Relaxed surfaces of MoGe2 (I4/mmm)

Miller indices refer to the conventional cell with roughly a = 3.3 Å, c = 8.2 Å. A slab's termination, or an adsorbate's site, needn't be the most stable one. Unless it was free, the lattice is the bulk crystal's, which may come from another functional.

A (001) slab (6 Ge and 3 Mo atoms), relaxed in RPBE:
9
Lattice="3.3555 0 0 0 3.3555 0 0 0 25.6097" pbc="T T F"
Ge 0 0 7.287
Mo 1.678 1.678 8.674
Ge 0 0 9.965
Ge 1.678 1.678 11.449
Mo 0 0 12.805
Ge 1.678 1.678 14.161
Ge 0 0 15.645
Mo 1.678 1.678 16.936
Ge 0 0 18.322

A (001) slab with C added as an adsorbate (1 C, 24 Ge and 12 Mo atoms), relaxed in RPBE with the first 20 atoms held:
37
Lattice="6.711 0 0 0 6.711 0 0 0 25.6097" pbc="T T F"
Ge 0 0 6.037
Ge 3.356 0 6.037
Ge 0 3.356 6.037
Ge 3.356 3.356 6.037
Mo 1.678 1.678 7.424
Mo 5.033 1.678 7.424
Mo 1.678 5.033 7.424
Mo 5.033 5.033 7.424
Ge 0 0 8.715
Ge 3.356 0 8.715
Ge 0 3.356 8.715
Ge 3.356 3.356 8.715
Ge 1.678 1.678 10.199
Ge 5.033 1.678 10.199
Ge 1.678 5.033 10.199
Ge 5.033 5.033 10.199
Mo 0 0 11.555
Mo 3.356 0 11.555
Mo 0 3.356 11.555
Mo 3.356 3.356 11.555
Ge 1.658 1.673 12.913
Ge 5.053 1.673 12.913
Ge 1.667 5.032 12.916
Ge 5.044 5.032 12.916
Ge 0 3.404 14.439
Ge 3.356 3.364 14.384
Ge 0 6.651 14.437
Ge 3.356 6.695 14.401
Mo 1.612 1.669 15.665
Mo 5.099 1.669 15.665
Mo 1.684 5.028 15.724
Mo 5.027 5.028 15.724
C 0 1.668 16.966
Ge 3.356 3.357 17.026
Ge 3.356 6.683 17.072
Ge 0 3.587 17.458
Ge 0 6.458 17.452

A (001) slab (24 Ge and 12 Mo atoms), relaxed in RPBE with the first 20 atoms held:
36
Lattice="6.711 0 0 0 6.711 0 0 0 25.6097" pbc="T T F"
Ge 0 0 6.037
Ge 3.356 0 6.037
Ge 0 3.356 6.037
Ge 3.356 3.356 6.037
Mo 1.678 1.678 7.424
Mo 5.033 1.678 7.424
Mo 1.678 5.033 7.424
Mo 5.033 5.033 7.424
Ge 0 0 8.715
Ge 3.356 0 8.715
Ge 0 3.356 8.715
Ge 3.356 3.356 8.715
Ge 1.678 1.678 10.199
Ge 5.033 1.678 10.199
Ge 1.678 5.033 10.199
Ge 5.033 5.033 10.199
Mo 0 0 11.555
Mo 3.356 0 11.555
Mo 0 3.356 11.555
Mo 3.356 3.356 11.555
Ge 1.678 1.675 12.909
Ge 5.033 1.675 12.909
Ge 1.678 5.03 12.909
Ge 5.033 5.03 12.909
Ge 0 3.348 14.388
Ge 3.356 3.348 14.386
Ge 0 6.704 14.385
Ge 3.356 6.704 14.389
Mo 1.677 1.668 15.686
Mo 5.034 1.668 15.686
Mo 1.678 5.024 15.686
Mo 5.033 5.024 15.686
Ge 0 6.7 17.048
Ge 0 3.346 17.054
Ge 3.356 3.345 17.052
Ge 3.356 6.702 17.059

A (001) slab with O added as an adsorbate (24 Ge, 12 Mo and 1 O atoms), relaxed in RPBE with the first 20 atoms held:
37
Lattice="6.711 0 0 0 6.711 0 0 0 25.6097" pbc="T T F"
Ge 0 0 6.037
Ge 3.356 0 6.037
Ge 0 3.356 6.037
Ge 3.356 3.356 6.037
Mo 1.678 1.678 7.424
Mo 5.033 1.678 7.424
Mo 1.678 5.033 7.424
Mo 5.033 5.033 7.424
Ge 0 0 8.715
Ge 3.356 0 8.715
Ge 0 3.356 8.715
Ge 3.356 3.356 8.715
Ge 1.678 1.678 10.199
Ge 5.033 1.678 10.199
Ge 1.678 5.033 10.199
Ge 5.033 5.033 10.199
Mo 0 0 11.555
Mo 3.356 0 11.555
Mo 0 3.356 11.555
Mo 3.356 3.356 11.555
Ge 1.678 1.686 12.893
Ge 5.033 1.683 12.912
Ge 1.678 5.032 12.914
Ge 5.033 5.024 12.916
Ge 3.359 3.357 14.42
Ge 6.707 3.357 14.42
Ge 3.367 6.702 14.393
Ge 6.7 6.702 14.393
Mo 1.678 1.66 15.617
Mo 5.033 5.064 15.57
Mo 1.678 5.014 15.825
Mo 5.033 1.716 15.862
Ge 0 6.706 17.081
Ge 3.356 6.706 17.081
Ge 0.157 3.23 17.182
Ge 3.199 3.23 17.182
O 1.678 2.068 17.827

A (001) slab with O added as an adsorbate (24 Ge, 12 Mo and 1 O atoms), relaxed in RPBE with the first 20 atoms held:
37
Lattice="6.711 0 0 0 6.711 0 0 0 25.6097" pbc="T T F"
Ge 0 0 6.037
Ge 3.356 0 6.037
Ge 0 3.356 6.037
Ge 3.356 3.356 6.037
Mo 1.678 1.678 7.424
Mo 5.033 1.678 7.424
Mo 1.678 5.033 7.424
Mo 5.033 5.033 7.424
Ge 0 0 8.715
Ge 3.356 0 8.715
Ge 0 3.356 8.715
Ge 3.356 3.356 8.715
Ge 1.678 1.678 10.199
Ge 5.033 1.678 10.199
Ge 1.678 5.033 10.199
Ge 5.033 5.033 10.199
Mo 0 0 11.555
Mo 3.356 0 11.555
Mo 0 3.356 11.555
Mo 3.356 3.356 11.555
Ge 1.675 1.675 12.891
Ge 5.033 1.676 12.916
Ge 1.676 5.033 12.916
Ge 5.036 5.036 12.919
Ge 0.003 0.003 14.403
Ge 3.361 3.361 14.385
Ge 6.696 3.371 14.431
Ge 3.371 6.696 14.431
Mo 1.681 1.681 15.606
Mo 5.024 5.024 15.574
Mo 5.04 1.658 15.846
Mo 1.658 5.04 15.846
Ge 3.402 3.402 17.049
Ge 0.105 0.105 17.142
Ge 3.209 0.123 17.196
Ge 0.123 3.209 17.196
O 1.453 1.453 17.804

A (001) slab with O added as an adsorbate (24 Ge, 12 Mo and 1 O atoms), relaxed in RPBE with the first 20 atoms held:
37
Lattice="6.711 0 0 0 6.711 0 0 0 25.6097" pbc="T T F"
Ge 0 0 6.037
Ge 3.356 0 6.037
Ge 0 3.356 6.037
Ge 3.356 3.356 6.037
Mo 1.678 1.678 7.424
Mo 5.033 1.678 7.424
Mo 1.678 5.033 7.424
Mo 5.033 5.033 7.424
Ge 0 0 8.715
Ge 3.356 0 8.715
Ge 0 3.356 8.715
Ge 3.356 3.356 8.715
Ge 1.678 1.678 10.199
Ge 5.033 1.678 10.199
Ge 1.678 5.033 10.199
Ge 5.033 5.033 10.199
Mo 0 0 11.555
Mo 3.356 0 11.555
Mo 0 3.356 11.555
Mo 3.356 3.356 11.555
Ge 1.678 1.678 12.887
Ge 5.033 1.678 12.917
Ge 1.678 5.033 12.917
Ge 5.033 5.033 12.924
Ge 3.367 3.367 14.418
Ge 6.699 3.367 14.418
Ge 3.367 6.699 14.418
Ge 6.699 6.699 14.418
Mo 1.678 1.678 15.595
Mo 5.033 5.033 15.586
Mo 5.033 1.678 15.851
Mo 1.678 5.033 15.851
Ge 0.103 0.103 17.151
Ge 3.252 0.103 17.151
Ge 0.103 3.252 17.151
Ge 3.252 3.252 17.151
O 1.678 1.678 17.782
